Relaxed structures from a DFT study of Sn on Ga's site next to a vacancy of Ga in InGaZnO4 (P2/m); Ga and Zn ordered in rows

They can include metastable forms, forms that only their symmetry keeps from distorting, and reference structures, such as a clean host or a free molecule. Many lattices were held, and may come from another functional. Learned potentials proposed many of the starting structures, and made any amorphous part.

A supercell with the defect (22 Ga, 24 In, 96 O, 1 Sn and 24 Zn atoms, charge -1, net moment 1 μB), relaxed in HSE06:
167
Lattice="-6.6269 -7.6318 8.5523 -6.6422 7.5823 -8.6074 -3.3892 -9.5682 -8.6349" pbc="T T T"
O -9.931 -2.074 -14.862
O -13.292 -5.77 -12.882
O -6.714 -5.78 -12.807
O -8.321 -2.94 -12.787
O -9.996 -5.773 -12.691
O -11.65 -2.923 -12.694
O -8.312 2.856 -12.7
In -8.339 0.915 -11.794
In -11.682 -4.843 -11.707
In -8.352 -4.833 -11.67
In -10.013 -1.993 -11.668
In -6.684 -1.963 -11.643
O -11.707 -6.763 -10.697
O -6.705 -3.885 -10.665
O -8.378 -0.994 -10.713
O -8.36 -6.731 -10.569
O -10.006 -3.885 -10.566
Zn -11.639 -6.707 -8.733
Zn -5.05 -6.658 -8.739
Zn -6.684 -3.851 -8.675
Zn -8.344 -0.99 -8.729
Ga -6.7 -9.565 -8.618
Ga -8.368 -6.727 -8.629
Ga -10.015 -3.879 -8.619
Ga -11.661 -1.032 -8.619
Ga -5.053 -0.991 -8.589
Ga -6.692 1.852 -8.636
O -13.211 -7.879 -8.367
O -6.773 -7.685 -8.402
O -8.403 -4.851 -8.431
O -10.039 -1.998 -8.437
O -6.716 3.723 -8.413
O -9.955 -7.655 -8.322
O -11.616 -4.792 -8.323
O -4.974 -4.739 -8.269
O -6.655 -1.908 -8.311
O -8.28 0.932 -8.302
O -3.612 -7.785 -8.188
O -13.362 -9.615 -6.504
O -6.73 -9.594 -6.452
O -10.028 -3.889 -6.467
O -11.666 -1.04 -6.482
O -8.33 4.676 -6.468
O -9.946 -9.553 -6.373
O -11.596 -6.698 -6.371
O -8.414 -6.728 -6.442
O -5.085 -0.987 -6.427
O -6.703 1.844 -6.431
O -13.186 -3.821 -6.285
O -6.668 -3.777 -6.33
O -8.275 -0.947 -6.325
O -9.908 1.891 -6.349
O -4.908 4.735 -6.309
Ga -14.931 -10.602 -6.171
Ga -8.33 -10.529 -6.163
Ga -9.991 -7.672 -6.156
Sn -3.367 -7.637 -6.236
O -5.082 -6.578 -6.236
Ga -11.627 -4.81 -6.154
O -3.49 -3.822 -6.225
Zn -11.654 -10.554 -6.109
Zn -5.052 -10.565 -6.073
Zn -13.284 -7.685 -6.074
Zn -6.735 -7.659 -6.054
O -14.951 -6.746 -6.134
Ga -5.062 -4.714 -6.073
Zn -9.975 -1.955 -6.074
Ga -6.673 -1.907 -6.114
Ga -8.303 0.93 -6.141
Zn -8.344 -4.803 -6.04
Zn -3.365 -1.905 -6.041
Zn -5.007 0.934 -6.029
Zn -6.64 3.77 -6.042
O -10.022 -13.358 -4.156
O -8.349 -10.546 -4.23
O -9.998 -7.684 -4.217
O -3.447 -7.691 -4.176
O -11.613 -4.845 -4.21
O -13.29 -1.949 -4.23
O -6.662 -1.931 -4.174
O -8.309 0.922 -4.193
O -11.654 -10.52 -4.133
O -13.244 -7.702 -4.096
O -6.678 -7.663 -4.063
O -8.304 -4.803 -4.06
O -5.079 -4.789 -4.125
O -9.937 -1.959 -4.09
O -11.594 0.856 -4.14
O -3.328 -1.86 -4.041
O -4.968 0.949 -4.046
In -13.301 -3.868 -3.154
In -8.346 -12.471 -3.079
In -11.665 -12.442 -3.146
In -9.999 -9.591 -3.117
In -6.69 -9.582 -3.084
In -11.643 -6.731 -3.076
In -8.339 -6.726 -3.068
In -9.98 -3.869 -3.081
In -3.348 -3.82 -3.125
In -11.627 -1.014 -3.127
In -8.31 -0.987 -3.087
In -1.666 -0.953 -3.055
In -9.98 1.879 -3.121
In -6.644 1.879 -3.058
In -3.308 1.889 -3.055
In -5.046 -6.698 -3.034
In -6.675 -3.838 -3.026
In -4.99 -0.965 -3.034
O -8.316 -14.351 -2.157
O -11.696 -14.347 -2.144
O -6.697 -11.486 -2.107
O -8.369 -8.651 -2.081
O -10.002 -5.787 -2.075
O -3.356 -5.755 -2.11
O -11.658 -2.929 -2.111
O -5.009 -2.884 -2.054
O -6.676 -0.037 -2.056
O -10.019 -11.476 -2.015
O -11.645 -8.64 -1.979
O -13.312 -5.775 -2.016
O -1.676 -2.865 -1.951
O -9.96 -0.059 -1.972
O -5.022 -8.615 -1.95
O -6.69 -5.762 -1.927
O -8.323 -2.896 -1.949
O -3.313 0.009 -1.92
Ga -10.007 -11.459 -0.088
Zn -6.713 -11.488 -0.125
Zn -8.34 -8.655 -0.09
Zn -9.976 -5.786 -0.093
Zn -3.333 -5.736 -0.132
Zn -11.631 -2.941 -0.13
Zn -4.975 -2.872 -0.074
Ga -9.957 -0.159 -0.072
Zn -6.631 -0.023 -0.073
Ga -6.675 -5.775 0.007
Ga -8.311 -2.936 -0.01
Ga -1.685 -2.882 -0.021
O -11.712 -6.741 0.143
O -10.089 -9.577 0.19
O -5.043 -6.726 0.169
O -6.697 -3.884 0.181
O -8.332 -1.062 0.191
O -1.728 -1.013 0.214
O -6.61 -9.521 0.294
O -8.276 -6.702 0.292
O -9.919 -3.845 0.277
O -3.276 -3.813 0.294
O -11.564 -1.01 0.288
O -4.915 -0.926 0.31
O -8.417 -12.144 0.35
O -6.688 -5.774 2.118
O -8.344 -2.925 2.135
O -9.902 -5.736 2.244
O -4.906 -2.837 2.229
Zn -8.336 -12.363 2.349
O -8.253 -8.576 2.252
Ga -6.63 -9.545 2.426
Ga -9.93 -3.861 2.447
Ga -3.291 -3.813 2.446
Ga -8.281 -6.702 2.454
Zn -4.975 -6.689 2.51
Zn -6.622 -3.834 2.524
O -8.279 -6.677 4.386
In -6.579 -5.708 5.541
O -6.644 -7.658 6.492
Zn -6.621 -7.658 8.444
